Relaxed structures from a DFT study of Ir on Si's site in SiC (F-43m)

They can include metastable forms and reference structures, such as a clean host or a free molecule. Learned potentials proposed many of the starting structures, and made any amorphous part.

A periodic cell (C128IrSi127, charge +1), relaxed in HSE06:
256
Lattice="-8.6976 8.6976 8.6976 8.6976 -8.6976 8.6976 8.6976 8.6976 -8.6976" pbc="T T T"
C 7.61 7.611 -7.61
Si 8.695 6.523 -6.524
Si 6.522 8.697 -6.523
C 7.61 5.436 -5.437
C 5.435 7.611 -5.437
Si 8.696 4.35 -4.351
Si 6.523 6.525 -4.351
Si 6.522 10.87 -4.351
Si 10.865 6.522 -4.348
Si 4.35 8.697 -4.349
Si 8.695 8.698 -4.349
C 7.61 3.263 -3.264
C 11.958 3.26 -3.261
C 5.435 5.438 -3.264
C 9.783 5.435 -3.261
C 3.263 7.61 -3.26
C 7.61 7.611 -3.262
C 5.435 9.784 -3.262
C 3.262 11.96 -3.261
Si 2.175 4.347 -2.173
Si 6.525 4.357 -2.182
Si 10.873 4.35 -2.176
Si 4.351 6.524 -2.174
Si 8.696 6.526 -2.175
Si 2.182 8.695 -2.167
Si 6.522 8.697 -2.175
Si 4.349 10.869 -2.175
C 5.431 3.271 -1.097
C 9.785 3.263 -1.089
C 14.133 3.259 -1.085
C 3.26 5.437 -1.088
C 7.61 5.438 -1.089
C 1.088 7.61 -1.085
C 5.436 7.61 -1.087
C 9.782 7.61 -1.085
C 3.263 9.785 -1.085
C 1.087 11.96 -1.086
C 5.435 11.957 -1.089
C 3.26 14.132 -1.089
Si 13.048 0 0
Si 17.392 -0.001 0
Si 2.167 2.175 -0.001
Si 6.542 2.204 -0.03
Si 10.881 2.18 -0.006
Si 15.221 2.172 0.002
Si -0.001 4.348 0.002
Si 4.347 4.355 -0.001
Si 8.703 4.359 -0.006
Si 2.175 6.524 0.002
Si 6.523 6.525 0
Si 0 8.697 0.002
Si 4.35 8.697 0.002
Si 8.695 8.698 0.002
Si 2.173 10.869 0
Si 6.522 10.87 0
Si 4.342 13.036 -0.006
Si 2.164 15.215 -0.006
C 5.386 1.136 1.038
C 11.959 -1.087 1.087
C 1.086 1.087 1.087
C 9.791 1.09 1.084
C 14.133 1.086 1.088
C -1.088 3.261 1.088
C 3.251 3.271 1.083
C 7.613 3.269 1.084
C 11.961 3.263 1.087
C 1.084 5.438 1.087
C 5.435 5.436 1.087
C 9.786 5.438 1.087
C -1.089 7.611 1.087
C 3.261 7.61 1.088
C 7.609 7.61 1.088
C 1.086 9.784 1.087
C 5.436 9.785 1.088
C -1.089 11.958 1.087
C 3.259 11.957 1.087
C 1.084 14.132 1.087
Si 13.048 -2.175 2.175
Si 2.167 0 2.174
Ir 6.522 0 2.174
Si 10.878 0 2.174
Si -0.003 2.175 2.175
Si 4.318 2.204 2.194
Si 8.727 2.204 2.155
Si 13.048 2.175 2.174
Si -2.175 4.349 2.174
Si 2.166 4.357 2.177
Si 6.522 4.355 2.174
Si 10.879 4.357 2.171
Si -0.003 6.525 2.175
Si 4.348 6.525 2.175
Si 8.697 6.525 2.174
Si -2.175 8.697 2.174
Si 2.174 8.697 2.174
Si 6.522 8.698 2.174
Si -0.003 10.87 2.174
Si 4.348 10.87 2.174
Si -2.175 13.046 2.174
Si 2.166 13.038 2.171
C 1.086 -1.087 3.262
C 5.386 -1.136 3.31
C 9.791 -1.091 3.265
C -1.088 1.086 3.261
C 3.254 1.09 3.265
C 7.659 1.136 3.311
C 11.959 1.087 3.262
C -3.262 3.261 3.261
C 1.084 3.263 3.262
C 5.432 3.268 3.265
C 9.794 3.271 3.266
C -1.089 5.436 3.261
C 3.259 5.438 3.262
C 7.61 5.436 3.262
C -3.262 7.611 3.262
C 1.086 7.611 3.261
C 5.436 7.61 3.261
C -1.089 9.784 3.262
C 3.261 9.785 3.261
C -3.262 11.958 3.261
C 1.084 11.957 3.262
C 3.251 14.124 3.266
Si 10.878 2.175 4.35
Si -0.003 4.35 4.348
Si 8.698 4.355 4.35
Si -2.176 6.523 4.347
Si 2.173 6.525 4.348
Si 6.522 6.525 4.349
Si 0 8.698 4.347
Si 4.35 8.698 4.347
Si 8.695 8.697 4.347
Si -2.175 10.872 4.347
Si 2.175 10.871 4.346
Si 6.523 10.87 4.349
Si -4.347 13.045 4.348
Si 4.347 13.04 4.35
Si 6.542 -2.205 4.379
Si 10.881 -2.181 4.355
Si 4.318 0.019 4.379
Si 8.727 -0.02 4.379
Si 2.164 2.18 4.355
Si 6.503 2.204 4.379
Si 4.342 4.359 4.355
C 7.61 -5.438 5.438
C 11.958 -5.436 5.435
C 5.431 -3.271 5.445
C 9.785 -3.263 5.437
C 3.251 -1.091 5.445
C 7.613 -1.091 5.443
C 1.084 1.087 5.438
C 5.432 1.09 5.443
C 9.794 1.091 5.445
C -1.088 3.259 5.433
C 3.26 3.263 5.437
C 7.614 3.271 5.445
C -3.262 5.434 5.434
C 1.087 5.435 5.435
C 5.435 5.438 5.438
C 9.784 5.437 5.436
C -1.088 7.61 5.436
C 3.263 7.61 5.433
C 7.609 7.61 5.435
C -3.262 9.785 5.436
C 1.088 9.785 5.434
C 5.436 9.785 5.435
Si 8.696 -6.526 6.524
Si 6.525 -4.357 6.531
Si 4.347 -2.176 6.53
Si 8.703 -2.181 6.533
Si 2.166 0.003 6.531
Si 6.522 0 6.53
Si -0.003 2.174 6.524
Si 4.342 2.18 6.533
Si 8.698 2.175 6.53
Si -2.178 4.341 6.515
Si 10.87 4.347 6.522
Si 2.172 4.35 6.525
Si 6.52 4.357 6.531
Si -4.356 6.517 6.513
Si 0 6.522 6.516
Si 4.349 6.526 6.524
Si 8.694 6.524 6.522
Si -2.175 8.698 6.516
Si 2.182 8.7 6.515
Si 6.522 8.698 6.523
Si -4.351 10.873 6.516
Si 0.005 10.878 6.513
Si 4.351 10.871 6.522
C 7.61 -7.611 7.611
C 9.783 -5.436 7.61
C 3.26 -3.262 7.612
C 7.61 -3.264 7.613
C 5.435 -1.087 7.61
C -1.089 1.087 7.611
C 3.259 1.087 7.613
C 7.61 1.087 7.61
C 1.087 3.26 7.61
C 5.435 3.263 7.613
C -1.084 5.426 7.601
C 3.262 5.435 7.61
C 7.61 5.438 7.613
C -3.266 7.607 7.603
C 1.096 7.606 7.601
C 5.435 7.611 7.611
C 9.782 7.61 7.609
C -5.446 9.789 7.601
C -1.085 9.788 7.603
C 3.263 9.785 7.609
Si 4.35 -4.348 8.698
Si 2.175 -2.172 8.698
Si 6.523 -2.175 8.7
Si 4.348 0 8.7
Si 2.173 2.174 8.7
Si 6.522 2.175 8.7
Si 0 4.342 8.696
Si 4.349 4.35 8.7
Si 8.694 4.348 8.698
Si -2.195 6.493 8.667
Si 2.18 6.522 8.696
Si 6.522 6.525 8.699
Si -4.38 8.678 8.668
Si 0.029 8.717 8.667
C -1.039 7.561 9.736
C 5.436 -3.261 9.785
C 3.261 -1.087 9.785
C 1.086 1.087 9.785
C 5.436 1.086 9.785
C -1.088 3.261 9.785
C 3.263 3.259 9.785
C -3.266 5.429 9.782
C 1.096 5.426 9.781
C 5.435 5.436 9.785
C -5.444 7.607 9.782
Si 4.35 -2.173 10.871
Si 2.174 0 10.872
Si 0 2.172 10.873
Si 4.35 2.172 10.873
Si -2.175 4.342 10.872
Si 2.182 4.341 10.875
Si -4.38 6.493 10.852
Si 0.029 6.493 10.892
C 3.263 -3.259 11.959
C 1.086 -1.087 11.959
C -1.089 1.087 11.959
C 3.261 1.086 11.959
C -3.262 3.261 11.959
C 1.088 3.259 11.959
C -1.085 5.429 11.962
C 3.263 5.434 11.959
Si 4.349 -4.35 13.044
Si 2.173 -2.174 13.044
Si 4.348 -0.001 13.044
Si 2.175 2.172 13.046
Si 0.005 4.339 13.052
C 3.259 -1.087 14.131
C 1.084 1.087 14.131
Si 2.166 -0.003 15.213

A periodic cell (C128IrSi127, net moment 1 μB), relaxed in HSE06:
256
Lattice="-8.6976 8.6976 8.6976 8.6976 -8.6976 8.6976 8.6976 8.6976 -8.6976" pbc="T T T"
C 7.563 7.563 -7.506
Si 8.709 6.508 -6.483
Si 6.508 8.709 -6.483
C 7.608 5.419 -5.416
C 5.419 7.608 -5.416
Si 4.349 4.349 -4.349
Si 8.698 4.339 -4.337
Si 6.52 6.521 -4.341
Si 4.339 8.698 -4.337
C 7.61 3.255 -3.254
C 11.958 3.261 -3.262
C 5.433 5.433 -3.257
C 9.785 5.431 -3.254
C 3.255 7.61 -3.254
C 7.608 7.608 -3.255
C 5.43 9.785 -3.254
C 3.261 11.958 -3.262
Si 4.348 2.175 -2.176
Si 8.698 2.17 -2.171
Si 6.522 4.346 -2.172
Si 10.873 4.345 -2.171
Si 4.346 6.522 -2.172
Si 8.697 6.521 -2.171
Si 2.17 8.698 -2.171
Si 6.52 8.697 -2.171
Si 4.345 10.873 -2.171
C 7.609 1.084 -1.086
C 11.962 1.086 -1.087
C 5.434 3.26 -1.087
C 9.786 3.257 -1.085
C 3.259 5.434 -1.087
C 7.609 5.434 -1.085
C 5.433 7.609 -1.085
C 3.257 9.786 -1.085
C 1.086 11.962 -1.087
Ir 0 0 0
Si 4.343 0 0
Si 8.697 0 0
Si 13.051 0 0
Si 2.18 2.18 -0.001
Si 6.52 2.171 0
Si 10.874 2.171 0.001
Si -0.001 4.343 0
Si 4.349 4.349 0
Si 8.697 4.345 0
Si 2.171 6.521 0
Si 6.522 6.522 0
Si -0.001 8.697 0
Si 4.345 8.697 0
Si 2.171 10.874 0.001
Si -0.001 13.052 0
C 3.257 -1.086 1.092
C 7.609 -1.085 1.086
C 11.962 -1.086 1.087
C 5.432 1.086 1.087
C 9.786 1.084 1.086
C 14.138 1.085 1.092
C -1.086 3.257 1.092
C 3.265 3.266 1.093
C 7.609 3.257 1.085
C 11.961 3.26 1.087
C 1.086 5.432 1.087
C 5.435 5.435 1.086
C 9.785 5.434 1.085
C -1.085 7.609 1.086
C 3.257 7.609 1.085
C 7.61 7.61 1.086
C 1.084 9.786 1.086
C 5.433 9.785 1.085
C -1.087 11.962 1.087
C 3.259 11.961 1.087
C 1.085 14.138 1.092
C 1.133 1.134 1.192
Si 4.348 -2.175 2.176
Si 8.698 -2.171 2.171
Si 13.044 -2.173 2.179
Si 2.188 -0.012 2.214
Si 6.521 0 2.175
Si 10.873 0 2.175
Si -0.013 2.189 2.214
Si 4.35 2.172 2.179
Si 8.697 2.17 2.171
Si 13.046 2.175 2.176
Si -2.175 4.348 2.176
Si 6.522 4.345 2.171
Si 10.872 4.346 2.172
Si 2.172 4.35 2.179
Si -0.001 6.521 2.175
Si 4.345 6.522 2.171
Si 8.697 6.521 2.171
Si -2.171 8.698 2.171
Si 2.17 8.697 2.171
Si 6.521 8.697 2.171
Si -0.001 10.874 2.175
Si 4.346 10.873 2.172
Si -2.173 13.045 2.179
Si 2.174 13.047 2.176
C 3.261 -3.262 3.265
C 7.61 -3.256 3.255
C 11.958 -3.262 3.263
C 1.092 -1.093 3.289
C 5.436 -1.088 3.263
C 9.785 -1.087 3.261
C -1.093 1.092 3.289
C 3.278 1.088 3.282
C 7.609 1.086 3.261
C 11.959 1.087 3.263
C -3.262 3.261 3.265
C 1.088 3.278 3.282
C 5.436 3.261 3.263
C 9.785 3.255 3.255
C -1.088 5.436 3.263
C 3.261 5.437 3.263
C 7.609 5.431 3.254
C -3.256 7.61 3.255
C 1.086 7.609 3.261
C 5.43 7.609 3.254
C -1.087 9.785 3.261
C 3.255 9.785 3.255
C -3.262 11.958 3.263
C 1.087 11.959 3.263
Si 4.349 -4.349 4.349
Si 6.523 -2.174 4.348
Si 10.871 -2.174 4.35
Si 8.697 0 4.349
Si 6.523 2.173 4.35
Si 10.871 2.174 4.348
Si -4.35 4.349 4.349
Si 4.348 4.348 4.349
Si 8.696 4.339 4.337
Si -2.175 6.524 4.348
Si 6.518 6.518 4.334
Si -0.001 8.697 4.349
Si 4.339 8.696 4.337
Si -2.174 10.871 4.35
Si 2.174 10.871 4.348
Si 2.179 -2.18 4.364
Si -0.001 0 4.362
Si 4.358 -0.001 4.36
Si -2.18 2.179 4.364
Si 2.176 2.176 4.356
Si -0.002 4.358 4.36
Si 2.173 6.523 4.35
C 5.435 -3.261 5.435
C 9.784 -3.262 5.435
C 3.266 -1.088 5.444
C 7.611 -1.088 5.436
C 1.089 1.089 5.442
C 5.442 1.087 5.443
C 9.783 1.088 5.436
C -1.089 3.266 5.444
C 3.263 3.263 5.441
C 7.61 3.261 5.435
C -3.261 5.436 5.435
C 1.087 5.442 5.443
C 5.436 5.436 5.433
C 9.786 5.419 5.416
C -1.089 7.611 5.436
C 3.261 7.61 5.435
C 7.604 7.604 5.409
C -3.262 9.785 5.435
C 1.088 9.784 5.436
C 5.419 9.786 5.416
Si 6.524 -4.348 6.519
Si 10.872 -4.35 6.522
Si 4.352 -2.176 6.527
Si 8.697 -2.177 6.523
Si 2.176 0 6.527
Si 6.527 -0.001 6.527
Si 0 2.176 6.527
Si 4.351 2.175 6.526
Si 8.697 2.176 6.523
Si 6.522 4.349 6.522
Si 10.87 4.347 6.519
Si -2.176 4.352 6.527
Si 2.175 4.351 6.526
Si -4.348 6.525 6.519
Si -0.001 6.527 6.527
Si 4.349 6.522 6.522
Si 8.685 6.508 6.483
Si -2.177 8.697 6.523
Si 2.176 8.697 6.523
Si 6.508 8.685 6.484
Si 4.347 10.87 6.519
C 5.431 -5.432 7.605
C 9.783 -5.441 7.606
C 3.261 -3.262 7.612
C 7.611 -3.266 7.611
C 1.087 -1.088 7.612
C 5.439 -1.089 7.613
C 9.782 -1.089 7.612
C -1.088 1.087 7.612
C 3.263 1.087 7.612
C 7.612 1.088 7.612
C -3.263 3.262 7.612
C 1.087 3.263 7.612
C 5.437 3.263 7.611
C -5.432 5.431 7.605
C -1.089 5.439 7.613
C 3.263 5.437 7.611
C 7.612 5.44 7.606
C -3.266 7.611 7.611
C 1.088 7.613 7.612
C 5.44 7.612 7.606
C -5.441 9.783 7.606
Si 6.517 -6.517 8.699
Si 4.347 -4.348 8.698
Si 2.174 -2.175 8.698
Si 6.525 -2.177 8.698
Si -0.001 0 8.698
Si 4.351 0 8.698
Si -2.176 2.175 8.698
Si 2.174 2.175 8.698
Si 6.525 2.176 8.697
Si -4.348 4.348 8.698
Si 4.347 4.348 8.698
Si -0.001 4.352 8.698
Si -6.518 6.517 8.699
Si -2.177 6.525 8.698
Si 2.176 6.525 8.697
Si 6.517 6.517 8.697
C 5.437 -3.264 9.784
C 3.263 -1.088 9.783
C 1.087 1.087 9.784
C 5.439 1.088 9.783
C -1.088 3.263 9.783
C 3.262 3.262 9.784
C -3.264 5.437 9.784
C 1.088 5.439 9.783
C 5.431 5.431 9.79
Si 4.351 -2.176 10.87
Si 2.176 -0.001 10.868
Si -0.001 2.176 10.868
Si 4.352 2.175 10.868
Si -2.176 4.351 10.87
Si 2.175 4.352 10.868
C 3.263 -3.264 11.955
C 1.089 -1.089 11.953
C -1.09 1.089 11.953
C 3.266 1.088 11.952
C -3.264 3.263 11.955
C 1.088 3.266 11.952
Si 2.176 -2.177 13.039
Si -0.001 0 13.034
Si 4.358 0.001 13.035
Si -2.177 2.176 13.039
Si 2.179 2.179 13.031
Si 0.001 4.358 13.035
C 3.278 -1.089 14.114
C 1.092 1.092 14.107
C -1.089 3.278 14.114
C 3.261 3.261 14.131
Si 2.188 0.012 15.181
Si 0.012 2.189 15.181
C 1.134 -1.134 16.203
C -1.135 1.134 16.203

A periodic cell (C128IrSi127, charge +1), relaxed in DD-r2SCAN (15.3% exact exchange):
256
Lattice="-8.6886 8.6886 8.6886 8.6886 -8.6886 8.6886 8.6886 8.6886 -8.6886" pbc="T T T"
C 7.602 7.603 -7.601
Si 8.685 6.516 -6.517
Si 6.515 8.689 -6.516
C 7.601 5.431 -5.431
C 5.429 7.603 -5.431
C 5.429 11.946 -5.431
Si 4.346 4.343 -4.344
Si 8.687 4.345 -4.346
Si 6.516 6.518 -4.346
Si 10.853 6.515 -4.343
Si 4.345 8.688 -4.344
Si 8.685 8.689 -4.344
Si 6.515 10.859 -4.346
C 7.601 3.26 -3.26
C 11.945 3.257 -3.257
C 5.429 5.433 -3.26
C 9.772 5.43 -3.257
C 3.259 7.602 -3.256
C 7.601 7.603 -3.258
C 5.429 9.774 -3.258
C 3.258 11.947 -3.257
Si 13.034 2.172 -2.173
Si 2.173 4.343 -2.17
Si 10.861 4.346 -2.173
Si 6.518 4.352 -2.18
Si 4.346 6.517 -2.171
Si 8.687 6.519 -2.173
Si 2.179 8.686 -2.164
Si 6.515 8.689 -2.172
Si 4.344 10.858 -2.173
C 11.948 1.086 -1.087
C 16.29 1.085 -1.085
C 5.425 3.268 -1.095
C 9.775 3.26 -1.087
C 14.118 3.256 -1.083
C 3.257 5.432 -1.086
C 7.601 5.433 -1.087
C 11.945 5.43 -1.084
C 1.087 7.602 -1.083
C 5.43 7.603 -1.085
C 9.771 7.602 -1.083
C 3.26 9.775 -1.083
C 7.601 9.775 -1.085
C 1.085 11.947 -1.084
C 5.429 11.944 -1.087
C 3.256 14.117 -1.087
Si 13.034 0.001 0
Si 17.374 -0.001 0
Si 2.164 2.173 -0.001
Si 6.535 2.202 -0.03
Si 10.869 2.178 -0.006
Si 15.204 2.17 0.002
Si -0.002 4.343 0.003
Si 4.342 4.351 -0.001
Si 8.693 4.354 -0.006
Si 2.172 6.517 0.003
Si 6.516 6.518 0
Si -0.001 8.688 0.002
Si 4.345 8.688 0.002
Si 8.686 8.689 0.002
Si 2.17 10.858 0.001
Si 6.515 10.859 0
Si 4.337 13.023 -0.006
Si 2.161 15.199 -0.006
C 5.378 1.137 1.036
C 11.946 -1.086 1.086
C 1.085 1.086 1.086
C 9.78 1.089 1.083
C 14.118 1.085 1.087
C -1.087 3.258 1.087
C 3.247 3.268 1.082
C 7.605 3.265 1.083
C 11.948 3.26 1.086
C 1.082 5.433 1.086
C 5.429 5.43 1.086
C 9.775 5.433 1.086
C -1.088 7.603 1.086
C 3.258 7.603 1.087
C 7.601 7.602 1.087
C 1.084 9.774 1.087
C 5.43 9.775 1.087
C -1.088 11.946 1.087
C 3.255 11.944 1.086
C 1.083 14.117 1.086
Si 13.034 -2.172 2.173
Si 2.164 0 2.173
Ir 6.515 0 2.172
Si 10.866 0 2.173
Si -0.003 2.172 2.173
Si 4.313 2.202 2.192
Si 8.718 2.202 2.153
Si 13.034 2.172 2.172
Si -2.173 4.344 2.173
Si 2.163 4.352 2.175
Si 6.515 4.351 2.173
Si 10.868 4.352 2.17
Si -0.003 6.518 2.173
Si 4.343 6.519 2.173
Si 8.688 6.518 2.172
Si -2.173 8.689 2.173
Si 2.171 8.689 2.173
Si 6.515 8.689 2.173
Si -0.003 10.859 2.172
Si 4.343 10.859 2.172
Si -2.173 13.033 2.173
Si 2.163 13.025 2.17
C 11.948 -3.26 3.259
C 1.085 -1.086 3.259
C 5.378 -1.137 3.31
C 9.78 -1.089 3.262
C -1.087 1.085 3.258
C 3.25 1.089 3.262
C 7.652 1.137 3.31
C 11.946 1.086 3.259
C 1.083 3.26 3.259
C 5.426 3.265 3.262
C 9.783 3.268 3.263
C -1.088 5.431 3.259
C 3.255 5.433 3.259
C 7.601 5.43 3.259
C -3.259 7.603 3.259
C 1.084 7.603 3.259
C 5.43 7.602 3.258
C 9.773 7.603 3.258
C -1.088 9.774 3.259
C 3.258 9.775 3.258
C -3.259 11.946 3.259
C 1.082 11.944 3.259
C 3.247 14.109 3.263
Si 10.866 2.173 4.346
Si -0.004 4.345 4.344
Si 8.689 4.351 4.346
Si -2.174 6.516 4.343
Si 2.17 6.519 4.344
Si 6.515 6.518 4.345
Si -0.001 8.689 4.343
Si 4.345 8.689 4.343
Si 8.686 8.688 4.343
Si -2.173 10.861 4.343
Si 2.172 10.86 4.342
Si 6.516 10.859 4.345
Si 4.342 13.026 4.346
Si 6.535 -2.202 4.375
Si 10.869 -2.178 4.351
Si 4.313 0.019 4.375
Si 8.718 -0.019 4.375
Si 2.161 2.178 4.351
Si 6.496 2.202 4.375
Si 4.337 4.354 4.351
C 7.602 -5.433 5.433
C 11.945 -5.43 5.43
C 5.425 -3.268 5.44
C 9.775 -3.26 5.432
C 3.247 -1.09 5.44
C 7.605 -1.089 5.437
C 1.083 1.086 5.433
C 5.426 1.089 5.437
C 9.783 1.09 5.44
C -1.087 3.256 5.428
C 3.256 3.26 5.432
C 7.605 3.268 5.44
C -3.259 5.429 5.428
C 1.085 5.43 5.43
C 5.429 5.433 5.433
C 9.774 5.432 5.431
C -1.087 7.602 5.431
C 3.26 7.602 5.428
C 7.601 7.603 5.43
C -3.259 9.775 5.431
C 1.087 9.775 5.428
C 5.43 9.775 5.43
Si 8.687 -6.519 6.518
Si 6.518 -4.352 6.525
Si 4.342 -2.173 6.524
Si 8.693 -2.178 6.527
Si 2.163 0.003 6.525
Si 6.515 0 6.523
Si -0.004 2.172 6.518
Si 4.337 2.178 6.527
Si 8.689 2.173 6.524
Si -2.176 4.336 6.509
Si 2.169 4.346 6.518
Si 10.858 4.343 6.515
Si 6.512 4.352 6.525
Si -4.351 6.51 6.507
Si 0 6.515 6.51
Si 4.344 6.519 6.518
Si 8.685 6.517 6.516
Si -2.173 8.689 6.51
Si 2.179 8.691 6.509
Si 6.515 8.689 6.517
Si -4.347 10.862 6.51
Si 0.005 10.867 6.507
C 9.772 -5.43 7.603
C 7.601 -3.26 7.605
C 5.429 -1.086 7.603
C 3.255 1.086 7.605
C 7.601 1.086 7.603
C 1.085 3.257 7.603
C 5.429 3.26 7.605
C -1.083 5.421 7.593
C 3.258 5.43 7.603
C 7.601 5.433 7.605
C -3.263 7.599 7.596
C 1.095 7.598 7.593
C 5.429 7.603 7.604
C 9.771 7.602 7.601
C -5.441 9.779 7.593
C -1.084 9.778 7.596
Si 4.346 -4.343 8.69
Si 2.172 -2.17 8.689
Si 6.516 -2.172 8.691
Si 4.343 0.001 8.691
Si 2.17 2.172 8.691
Si 6.515 2.172 8.691
Si 0 4.337 8.688
Si 4.344 4.345 8.691
Si 8.685 4.343 8.69
Si -2.193 6.486 8.659
Si 2.178 6.515 8.688
Si 6.515 6.518 8.691
Si -4.376 8.669 8.659
Si 0.029 8.708 8.659
C -1.036 7.551 9.724
C 5.43 -3.258 9.775
C 3.258 -1.085 9.775
C 1.084 1.086 9.776
C 5.43 1.085 9.775
C -1.087 3.258 9.775
C 3.26 3.256 9.775
C -3.263 5.424 9.772
C 1.095 5.421 9.771
C 5.429 5.431 9.776
C -5.438 7.599 9.772
Si -4.376 6.486 10.842
Si 4.345 -2.17 10.861
Si 2.171 0 10.861
Si -0.001 2.17 10.862
Si 4.345 2.17 10.862
Si -2.173 4.338 10.861
Si 2.179 4.336 10.864
Si 0.029 6.486 10.88
C 3.26 -3.256 11.947
C -1.088 1.086 11.947
C 3.258 1.085 11.947
C -3.259 3.258 11.947
C 1.087 3.256 11.947
C -1.084 5.424 11.95
Si 4.344 -4.345 13.031
Si 2.17 -2.172 13.031
Si 4.343 -0.001 13.031
Si 2.172 2.17 13.033
Si 0.005 4.334 13.039
C 3.255 -1.086 14.117
C 1.082 1.086 14.117
Si 2.163 -0.003 15.197
